Relaxed crystal structures

Tl2Sn2TeS4 (C2/c), relaxed in r2SCAN+rVV10:
{"group": "C2/c", "cell": {"a": 11.28, "b": 7.721, "c": 11.905, "beta": 105.95}, "sites": [["Tl", "8f", 0.2776, 0.8107, 0.1823], ["Sn", "8f", 0.9031, 0.8434, 0.0506], ["S", "8f", 0.0179, 0.1299, 0.1196], ["S", "8f", 0.2001, 0.4528, 0.0424], ["Te", "4e", 0, 0.6404, 0.25]]}

CsTlSn2S3 (C2), relaxed in r2SCAN+rVV10:
{"group": "C2", "cell": {"a": 14.98, "b": 8.392, "c": 7.128, "beta": 105.45}, "sites": [["Cs", "4c", 0.0956, 0.394, 0.2607], ["Tl", "4c", 0.8554, 0.6134, 0.228], ["Sn", "4c", 0.1178, 0.8613, 0.1911], ["Sn", "4c", 0.8852, 0.0947, 0.3121], ["S", "2a", 0, 0.063, 0], ["S", "2b", 0, 0.8832, 0.5], ["S", "4c", 0.2798, 0.4141, 0.0664], ["S", "4c", 0.7145, 0.5562, 0.4271]]}

Tl2SnTeS2 (Pnma), relaxed in r2SCAN+rVV10:
{"group": "Pnma", "cell": {"a": 12.65, "b": 4.152, "c": 13.865}, "sites": [["Tl", "4c", 0.2373, 0.25, 0.5752], ["Tl", "4c", 0.6347, 0.25, 0.6086], ["Sn", "4c", 0.112, 0.25, 0.2638], ["S", "4c", 0.0389, 0.25, 0.1077], ["S", "4c", 0.297, 0.25, 0.2297], ["Te", "4c", 0.449, 0.25, 0.8867]]}

Tl2SnTeS2 (Cmcm), relaxed in r2SCAN+rVV10:
{"group": "Cmcm", "cell": {"a": 4.143, "b": 23.689, "c": 7.301}, "sites": [["Tl", "4c", 0, 0.0095, 0.25], ["Tl", "4c", 0, 0.8508, 0.25], ["Sn", "4c", 0, 0.644, 0.25], ["Te", "4c", 0, 0.2217, 0.25], ["S", "8f", 0, 0.4173, 0.0078]]}

RbTlSnTeS2 (Pnma), relaxed in optB86b-vdW:
{"group": "Pnma", "cell": {"a": 13.013, "b": 4.243, "c": 14.321}, "sites": [["Rb", "4c", 0.2215, 0.25, 0.5847], ["Tl", "4c", 0.5954, 0.25, 0.6021], ["Sn", "4c", 0.1421, 0.25, 0.2829], ["S", "4c", 0.0778, 0.25, 0.127], ["S", "4c", 0.3243, 0.25, 0.2639], ["Te", "4c", 0.4271, 0.25, 0.8994]]}

CsTl3Sn4S6 (P21), relaxed in r2SCAN+rVV10:
{"group": "P2_1", "cell": {"a": 15.105, "b": 8.07, "c": 7.067, "beta": 108.67}, "sites": [["Cs", "2a", 0.8557, 0.394, 0.1725], ["Tl", "2a", 0.6241, 0.3645, 0.7228], ["Tl", "2a", 0.6241, 0.588, 0.2345], ["Tl", "2a", 0.8935, 0.6018, 0.7022], ["Sn", "2a", 0.8559, 0.8569, 0.2361], ["Sn", "2a", 0.6209, 0.8412, 0.7958], ["Sn", "2a", 0.6211, 0.101, 0.2949], ["Sn", "2a", 0.8543, 0.1072, 0.7267], ["S", "2a", 0.7275, 0.0548, 0.0349], ["S", "2a", 0.7322, 0.8916, 0.5412], ["S", "2a", 0.0486, 0.3966, 0.0178], ["S", "2a", 0.4845, 0.3884, 0.927], ["S", "2a", 0.483, 0.5561, 0.4259], ["S", "2a", 0.0503, 0.5709, 0.5218]]}

CsTl3Sn4S6 (P21), relaxed in r2SCAN:
{"group": "P2_1", "cell": {"a": 15.215, "b": 8.361, "c": 7.123, "beta": 107.51}, "sites": [["Cs", "2a", 0.8504, 0.394, 0.1976], ["Tl", "2a", 0.6184, 0.3712, 0.7174], ["Tl", "2a", 0.616, 0.6005, 0.2253], ["Tl", "2a", 0.8963, 0.6199, 0.7275], ["Sn", "2a", 0.8592, 0.8649, 0.2052], ["Sn", "2a", 0.6257, 0.8563, 0.7883], ["Sn", "2a", 0.6257, 0.1005, 0.2917], ["Sn", "2a", 0.8564, 0.1107, 0.7009], ["S", "2a", 0.7319, 0.0597, 0.0225], ["S", "2a", 0.7363, 0.8988, 0.5293], ["S", "2a", 0.0435, 0.4209, 0.04], ["S", "2a", 0.4802, 0.3989, 0.9267], ["S", "2a", 0.4781, 0.5632, 0.4272], ["S", "2a", 0.0472, 0.5615, 0.5448]]}

CsTl3Sn4TeS5 (P21), relaxed in r2SCAN+rVV10:
{"group": "P2_1", "cell": {"a": 15.735, "b": 7.931, "c": 7.281, "beta": 108.52}, "sites": [["Cs", "2a", 0.8628, 0.394, 0.1646], ["Tl", "2a", 0.6213, 0.3638, 0.7132], ["Tl", "2a", 0.6217, 0.5684, 0.2218], ["Tl", "2a", 0.9102, 0.59, 0.7079], ["Sn", "2a", 0.8453, 0.8635, 0.2231], ["Sn", "2a", 0.608, 0.8432, 0.8171], ["Sn", "2a", 0.6126, 0.1031, 0.2873], ["Sn", "2a", 0.86, 0.119, 0.7227], ["S", "2a", 0.7177, 0.0654, 0.0448], ["Te", "2a", 0.7304, 0.8623, 0.5529], ["S", "2a", 0.0537, 0.4139, 0.0128], ["S", "2a", 0.4881, 0.3844, 0.9184], ["S", "2a", 0.487, 0.5557, 0.4147], ["S", "2a", 0.0562, 0.5642, 0.5238]]}

CsTl3Sn4S6 (P-1), relaxed in r2SCAN+rVV10:
{"group": "P-1", "cell": {"a": 15.106, "b": 8.057, "c": 7.081, "alpha": 89.11, "beta": 109.2, "gamma": 90.11}, "sites": [["Cs", "2i", 0.8648, 0.1529, 0.4321], ["Tl", "2i", 0.6252, 0.1398, 0.9799], ["Tl", "2i", 0.6265, 0.36, 0.483], ["Tl", "2i", 0.8876, 0.3595, -0.059], ["Sn", "2i", 0.8526, 0.6136, 0.493], ["Sn", "2i", 0.6181, 0.616, 0.0448], ["Sn", "2i", 0.6202, 0.8754, 0.5493], ["Sn", "2i", 0.8539, 0.8625, 0.9844], ["S", "2i", 0.7291, 0.8216, 0.2907], ["S", "2i", 0.7273, 0.6567, 0.7934], ["S", "2i", 0.0493, 0.1812, 0.2563], ["S", "2i", 0.4841, 0.1628, 0.1774], ["S", "2i", 0.4859, 0.3336, 0.6747], ["S", "2i", 0.0546, 0.3629, 0.7696]]}

CsTl3Sn4S6 (R3), relaxed in r2SCAN+rVV10:
{"group": "R3", "cell": {"a": 13.754, "c": 8.509}, "sites": [["Cs", "3a", 0, 0, 0.47], ["Tl", "9b", 0.8777, 0.1827, 0.1972], ["Sn", "3a", 0, 0, 0.992], ["Sn", "9b", 0.1795, 0.35, 0.3297], ["S", "9b", 0.1135, 0.1862, 0.137], ["S", "9b", 0.2216, 0.9612, 0.5503]]}
